Relaxed surfaces of NiGaAu (P4mm)

Miller indices refer to the conventional cell with roughly a = 2.9 Å, c = 9.9 Å. A slab's termination, or an adsorbate's site, needn't be the most stable one. Unless it was free, the lattice is the bulk crystal's, which may come from another functional.

A (001) slab (4 Au, 4 Ga and 4 Ni atoms), relaxed in r2SCAN+rVV10 with the first 6 atoms held:
12
Lattice="2.8853 0 0 0 2.8853 0 0 0 31.8977" pbc="T T F"
Ni 0 0 11.61
Ga 1.443 1.443 13.023
Au 0 0 14.88
Au 1.443 1.443 17.018
Ni 0 0 18.765
Ga 1.443 1.443 20.06
Au 1.443 1.443 7.135
Ni 0 0 8.855
Ga 1.443 1.443 10.169
Ni 0 0 21.514
Ga 1.443 1.443 22.944
Au 0 0 24.747

A (103) slab (10 Au, 10 Ga and 10 Ni atoms), relaxed in r2SCAN+rVV10 with the first 6 atoms held:
30
Lattice="2.8853 0 0 0 13.1564 0 0 0 23.4304" pbc="T T F"
Ga 1.443 11.604 11.456
Au 0 0.795 11.591
Ni 0 9.591 11.613
Ga 1.443 7.544 11.74
Au 1.443 3.355 11.912
Ni 0 5.62 11.975
Ga 1.443 2.366 6.916
Au 0 4.621 7.207
Ni 0 0.369 7.348
Ga 1.443 11.451 7.295
Au 1.443 7.204 7.523
Ni 0 9.483 7.673
Ga 1.443 0.403 9.263
Au 0 2.69 9.437
Ni 0 11.564 9.491
Ga 1.443 9.498 9.573
Au 1.443 5.25 9.723
Ni 0 7.533 9.781
Ni 0 7.712 13.739
Ga 1.443 9.684 13.711
Au 0 11.989 13.766
Ga 1.443 5.67 13.912
Au 1.443 1.457 13.992
Ni 0 3.73 14.179
Ni 0 5.916 15.838
Ga 1.443 7.887 16.012
Ni 0 1.986 16.079
Au 0 10.173 16.102
Ga 1.443 3.926 16.229
Au 1.443 12.828 16.223

A (102) slab (10 Au, 10 Ga and 10 Ni atoms), relaxed in r2SCAN+rVV10 with the first 11 atoms held:
30
Lattice="2.8853 0 0 0 11.4658 0 0 0 26.3191" pbc="T T F"
Ga 1.443 7.568 11.135
Ni 0 5.722 11.729
Au 1.443 3.486 12.097
Au 0 0.913 12.267
Ga 1.443 10.047 12.579
Ni 0 8.101 13.115
Ga 1.443 6.115 13.628
Ni 0 4.27 14.223
Au 1.443 2.034 14.59
Au 0 10.926 14.76
Ga 1.443 8.595 15.072
Au 0 3.707 7.234
Au 1.443 6.242 7.227
Ga 1.443 1.482 7.378
Ni 0 11.101 8.187
Ga 1.443 9.081 8.431
Ni 0 7.262 9.196
Au 1.443 4.895 9.648
Au 0 2.315 9.798
Ga 1.443 0.026 10.076
Ni 0 9.544 10.627
Ni 0 6.7 15.537
Ga 1.443 4.73 16.091
Ni 0 2.873 16.674
Au 1.443 0.54 17.113
Au 0 9.533 17.441
Ga 1.443 7.355 17.715
Ni 0 5.433 17.896
Ga 1.443 3.661 18.705
Ni 0 1.812 18.812

A (110) slab (12 Au, 12 Ga and 12 Ni atoms), relaxed in r2SCAN+rVV10:
36
Lattice="4.0805 0 0 0 9.9078 0 0 0 24.4212" pbc="T T F"
Ga 2.04 4.205 6.879
Ga 2.04 1.392 6.955
Au 0 5.882 7.034
Au 2.04 8.217 7.15
Ni 0 0.141 7.267
Ni 0 2.847 7.259
Ni 2.04 0.094 9.117
Au 2.04 6.068 9.119
Au 0 8.185 9.112
Ga 0 1.427 9.193
Ni 2.04 2.886 9.194
Ga 0 4.277 9.181
Ni 0 0.052 11.155
Ga 2.04 1.354 11.193
Ni 0 2.828 11.222
Ga 2.04 4.277 11.21
Au 0 6.153 11.186
Au 2.04 8.257 11.171
Ga 0 1.354 13.228
Ni 2.04 2.828 13.199
Ga 0 4.277 13.211
Au 2.04 6.153 13.235
Ni 2.04 0.052 13.266
Au 0 8.257 13.25
Ga 2.04 1.427 15.228
Ni 0 2.886 15.227
Ga 2.04 4.277 15.24
Ni 0 0.094 15.304
Au 0 6.068 15.303
Au 2.04 8.185 15.31
Ni 2.04 0.141 17.155
Ni 2.04 2.847 17.162
Au 0 8.217 17.272
Au 2.04 5.882 17.387
Ga 0 1.392 17.466
Ga 0 4.205 17.542
